Relaxed crystal structures

Sr2InSbO6 (P21/c), relaxed in HSE06:
{"group": "P2_1/c", "cell": {"a": 5.721, "b": 5.75, "c": 9.906, "beta": 125.17}, "sites": [["Sr", "4e", 0.2566, 0.031, 0.75], ["In", "2a", 0, 0, 0], ["Sb", "2d", 0.5, 0, 0.5], ["O", "4e", 0.1899, 0.0173, 0.2609], ["O", "4e", 0.2625, 0.7052, 0.0363], ["O", "4e", 0.3355, 0.2256, 0.0385]]}

SrIn2O4 (Fd-3m), relaxed in HSE06:
{"group": "Fd-3m", "origin": 2, "cell": {"a": 9.452}, "sites": [["Sr", "8a", 0.125, 0.125, 0.125], ["In", "16d", 0.5, 0.5, 0.5], ["O", "32e", 0.2681, 0.2681, 0.2681]]}

SrCdSn2O6 (R3), relaxed in HSE06:
{"group": "R3", "cell": {"a": 5.531, "c": 15.606}, "sites": [["Sr", "3a", 0, 0, 0.366], ["Cd", "3a", 0, 0, 0.6334], ["Sn", "3a", 0, 0, 0.1552], ["Sn", "3a", 0, 0, 0.8423], ["O", "9b", 0.3172, 0.0253, 0.2384], ["O", "9b", 0.6839, 0.9385, 0.7569]]}

SrZnSn2O6 (R3), relaxed in HSE06:
{"group": "R3", "cell": {"a": 5.469, "c": 14.913}, "sites": [["Sr", "3a", 0, 0, 0.366], ["Zn", "3a", 0, 0, 0.6274], ["Sn", "3a", 0, 0, 0.1483], ["Sn", "3a", 0, 0, 0.839], ["O", "9b", 0.3151, -0.0016, 0.2338], ["O", "9b", 0.687, 0.927, 0.7467]]}

SrCdInSbO6 (R3), relaxed in HSE06:
{"group": "R3", "cell": {"a": 5.568, "c": 15.511}, "sites": [["Sr", "3a", 0, 0, 0.366], ["Cd", "3a", 0, 0, 0.6359], ["In", "3a", 0, 0, 0.1561], ["Sb", "3a", 0, 0, 0.845], ["O", "9b", 0.3431, 0.0425, 0.2442], ["O", "9b", 0.7054, 0.9632, 0.7632]]}

Sr2MgCdSn4O12 (R3), relaxed in HSE06:
{"group": "R3", "cell": {"a": 5.491, "c": 30.685}, "sites": [["Sr", "3a", 0, 0, 0.183], ["Sr", "3a", 0, 0, 0.8127], ["Cd", "3a", 0, 0, 0.6786], ["Mg", "3a", 0, 0, 0.3162], ["Sn", "3a", 0, 0, 0.0693], ["Sn", "3a", 0, 0, 0.9235], ["Sn", "3a", 0, 0, 0.4141], ["Sn", "3a", 0, 0, 0.5793], ["O", "9b", 0.6845, 0.9471, 0.113], ["O", "9b", 0.3173, 0.0626, 0.8791], ["O", "9b", 0.6846, 0.9982, 0.6201], ["O", "9b", 0.3109, 0.0351, 0.37]]}

SrCdSn2O6 (R-3), relaxed in HSE06:
{"group": "R-3", "cell": {"a": 5.534, "c": 31.209}, "sites": [["Sr", "6c", 0, 0, 0.1847], ["Cd", "6c", 0, 0, 0.3178], ["Sn", "6c", 0, 0, 0.0754], ["Sn", "6c", 0, 0, 0.4188], ["O", "18f", 0.6824, 0.9425, 0.1181], ["O", "18f", 0.3158, 0.0285, 0.3773]]}

SrCdSn2O6 (P-1), relaxed in HSE06:
{"group": "P-1", "cell": {"a": 5.526, "b": 9.605, "c": 6.115, "alpha": 121.48, "beta": 90.58, "gamma": 89.71}, "sites": [["Sr", "2i", 0.7481, 0.1243, 0.0959], ["Cd", "2i", 0.2472, 0.6104, 0.1044], ["Sn", "2i", 0.7542, 0.9042, 0.4635], ["Sn", "2i", 0.2469, 0.4083, 0.4765], ["O", "2i", 0.0467, 0.0134, 0.7218], ["O", "2i", 0.5766, 0.1351, 0.7143], ["O", "2i", 0.6493, 0.8303, 0.7161], ["O", "2i", 0.5492, 0.5088, 0.7201], ["O", "2i", 0.065, 0.6201, 0.7285], ["O", "2i", 0.1222, 0.3342, 0.7281]]}

SrCdSnGeO6 (R3), relaxed in HSE06:
{"group": "R3", "cell": {"a": 5.36, "c": 15.555}, "sites": [["Sr", "3a", 0, 0, 0.366], ["Cd", "3a", 0, 0, 0.6318], ["Sn", "3a", 0, 0, 0.1582], ["Ge", "3a", 0, 0, 0.839], ["O", "9b", 0.343, 0.0491, 0.2375], ["O", "9b", 0.6978, 0.9463, 0.7614]]}

SrCdInSbO6 (R3), relaxed in HSE06:
{"group": "R3", "cell": {"a": 5.564, "c": 15.332}, "sites": [["Sr", "3a", 0, 0, 0.367], ["Cd", "3a", 0, 0, 0.6313], ["Sb", "3a", 0, 0, 0.1507], ["In", "3a", 0, 0, 0.8432], ["O", "9b", 0.2886, 0.001, 0.2323], ["O", "9b", 0.6657, 0.9197, 0.7499]]}

SrIn2O4 (Cmcm), relaxed in r2SCAN:
{"group": "Cmcm", "cell": {"a": 3.283, "b": 10.732, "c": 10.666}, "sites": [["Sr", "4c", 0, 0.3892, 0.25], ["In", "8f", 0, 0.1354, 0.0706], ["O", "4c", 0, 0.0567, 0.25], ["O", "8f", 0, 0.2306, 0.6075], ["O", "4b", 0, 0.5, 0]]}

SrIn2SnO6 (R3), relaxed in HSE06:
{"group": "R3", "cell": {"a": 5.639, "c": 14.389}, "sites": [["Sr", "3a", 0, 0, 0.362], ["Sn", "3a", 0, 0, 0.6251], ["In", "3a", 0, 0, 0.1269], ["In", "3a", 0, 0, 0.8364], ["O", "9b", 0.3036, 0.9671, 0.2196], ["O", "9b", 0.6991, 0.9336, 0.7234]]}
